Relaxed structures: FrCrN2

In FrCrN2, one Cr atom in 8 was replaced by Mn, Mo or Ta. All runs used one cell of 32 atoms, in which the atoms and the lattice relaxed.

FrCrN2 (Fd-3m), relaxed in r2SCAN:
{"group": "Fd-3m", "origin": 2, "cell": {"a": 8.219}, "sites": [["Cr", "8a", 0.125, 0.125, 0.125], ["Fr", "8b", 0.125, 0.125, 0.625], ["N", "16c", 0, 0, 0]]}

FrCrN2 (Fd-3m), relaxed in PBEsol:
{"group": "Fd-3m", "origin": 2, "cell": {"a": 8.169}, "sites": [["Cr", "8a", 0.125, 0.125, 0.125], ["Fr", "8b", 0.125, 0.125, 0.625], ["N", "16c", 0, 0, 0]]}

FrCrN2 (Fd-3m), relaxed in r2SCAN+rVV10:
{"group": "Fd-3m", "origin": 2, "cell": {"a": 8.192}, "sites": [["Cr", "8a", 0.125, 0.125, 0.125], ["Fr", "8b", 0.125, 0.125, 0.625], ["N", "16c", 0, 0, 0]]}

Mn substituting for Cr in FrCrN2 (Fd-3m), 1 in 8, relaxed in r2SCAN:
{"group": "P-43m", "cell": {"a": 8.208}, "sites": [["Cr", "3c", 0, 0.5, 0.5], ["Cr", "4e", 0.2485, 0.2485, 0.2485], ["Fr", "1b", 0.5, 0.5, 0.5], ["Fr", "3d", 0, 0, 0.5], ["Fr", "4e", 0.2497, 0.2497, 0.7503], ["Mn", "1a", 0, 0, 0], ["N", "4e", 0.1248, 0.1248, 0.1248], ["N", "12i", 0.1238, 0.3745, 0.3745]]}

Mn substituting for Cr in FrCrN2 (Fd-3m), 1 in 8, relaxed in PBEsol:
{"group": "P-43m", "cell": {"a": 8.157}, "sites": [["Cr", "3c", 0, 0.5, 0.5], ["Cr", "4e", 0.2485, 0.2485, 0.2485], ["Fr", "1b", 0.5, 0.5, 0.5], ["Fr", "3d", 0, 0, 0.5], ["Fr", "4e", 0.2497, 0.2497, 0.7503], ["Mn", "1a", 0, 0, 0], ["N", "4e", 0.1243, 0.1243, 0.1243], ["N", "12i", 0.124, 0.3745, 0.3745]]}

Mn substituting for Cr in FrCrN2 (Fd-3m), 1 in 8, relaxed in r2SCAN+rVV10:
{"group": "P-43m", "cell": {"a": 8.18}, "sites": [["Cr", "3c", 0, 0.5, 0.5], ["Cr", "4e", 0.2485, 0.2485, 0.2485], ["Fr", "1b", 0.5, 0.5, 0.5], ["Fr", "3d", 0, 0, 0.5], ["Fr", "4e", 0.2496, 0.2496, 0.7504], ["Mn", "1a", 0, 0, 0], ["N", "4e", 0.1246, 0.1246, 0.1246], ["N", "12i", 0.1239, 0.3746, 0.3746]]}

Mo substituting for Cr in FrCrN2 (Fd-3m), 1 in 8, relaxed in r2SCAN:
{"group": "P-43m", "cell": {"a": 8.28}, "sites": [["Cr", "3c", 0, 0.5, 0.5], ["Cr", "4e", 0.2552, 0.2552, 0.2552], ["Fr", "1b", 0.5, 0.5, 0.5], ["Fr", "3d", 0, 0, 0.5], ["Fr", "4e", 0.2523, 0.2523, 0.7477], ["Mo", "1a", 0, 0, 0], ["N", "4e", 0.1306, 0.1306, 0.1306], ["N", "12i", 0.1276, 0.3773, 0.3773]]}

Mo substituting for Cr in FrCrN2 (Fd-3m), 1 in 8, relaxed in PBEsol:
{"group": "P-43m", "cell": {"a": 8.231}, "sites": [["Cr", "3c", 0, 0.5, 0.5], ["Cr", "4e", 0.2552, 0.2552, 0.2552], ["Fr", "1b", 0.5, 0.5, 0.5], ["Fr", "3d", 0, 0, 0.5], ["Fr", "4e", 0.252, 0.252, 0.748], ["Mo", "1a", 0, 0, 0], ["N", "4e", 0.131, 0.131, 0.131], ["N", "12i", 0.1277, 0.3773, 0.3773]]}

Mo substituting for Cr in FrCrN2 (Fd-3m), 1 in 8, relaxed in r2SCAN+rVV10:
{"group": "P-43m", "cell": {"a": 8.253}, "sites": [["Cr", "3c", 0, 0.5, 0.5], ["Cr", "4e", 0.2553, 0.2553, 0.2553], ["Fr", "1b", 0.5, 0.5, 0.5], ["Fr", "3d", 0, 0, 0.5], ["Fr", "4e", 0.2524, 0.2524, 0.7476], ["Mo", "1a", 0, 0, 0], ["N", "4e", 0.1308, 0.1308, 0.1308], ["N", "12i", 0.1277, 0.3772, 0.3772]]}

Ta substituting for Cr in FrCrN2 (Fd-3m), 1 in 8, relaxed in r2SCAN:
{"group": "P-43m", "cell": {"a": 8.304}, "sites": [["Cr", "3c", 0, 0.5, 0.5], ["Cr", "4e", 0.2567, 0.2567, 0.2567], ["Fr", "1b", 0.5, 0.5, 0.5], ["Fr", "3d", 0, 0, 0.5], ["Fr", "4e", 0.2525, 0.2525, 0.7475], ["N", "4e", 0.1342, 0.1342, 0.1342], ["N", "12i", 0.1286, 0.3782, 0.3782], ["Ta", "1a", 0, 0, 0]]}

Ta substituting for Cr in FrCrN2 (Fd-3m), 1 in 8, relaxed in PBEsol:
{"group": "P-43m", "cell": {"a": 8.256}, "sites": [["Cr", "3c", 0, 0.5, 0.5], ["Cr", "4e", 0.2571, 0.2571, 0.2571], ["Fr", "1b", 0.5, 0.5, 0.5], ["Fr", "3d", 0, 0, 0.5], ["Fr", "4e", 0.2526, 0.2526, 0.7474], ["N", "4e", 0.1346, 0.1346, 0.1346], ["N", "12i", 0.1288, 0.3784, 0.3784], ["Ta", "1a", 0, 0, 0]]}

Ta substituting for Cr in FrCrN2 (Fd-3m), 1 in 8, relaxed in r2SCAN+rVV10:
{"group": "P-43m", "cell": {"a": 8.276}, "sites": [["Cr", "3c", 0, 0.5, 0.5], ["Cr", "4e", 0.2568, 0.2568, 0.2568], ["Fr", "1b", 0.5, 0.5, 0.5], ["Fr", "3d", 0, 0, 0.5], ["Fr", "4e", 0.2525, 0.2525, 0.7475], ["N", "4e", 0.1343, 0.1343, 0.1343], ["N", "12i", 0.1286, 0.3782, 0.3782], ["Ta", "1a", 0, 0, 0]]}
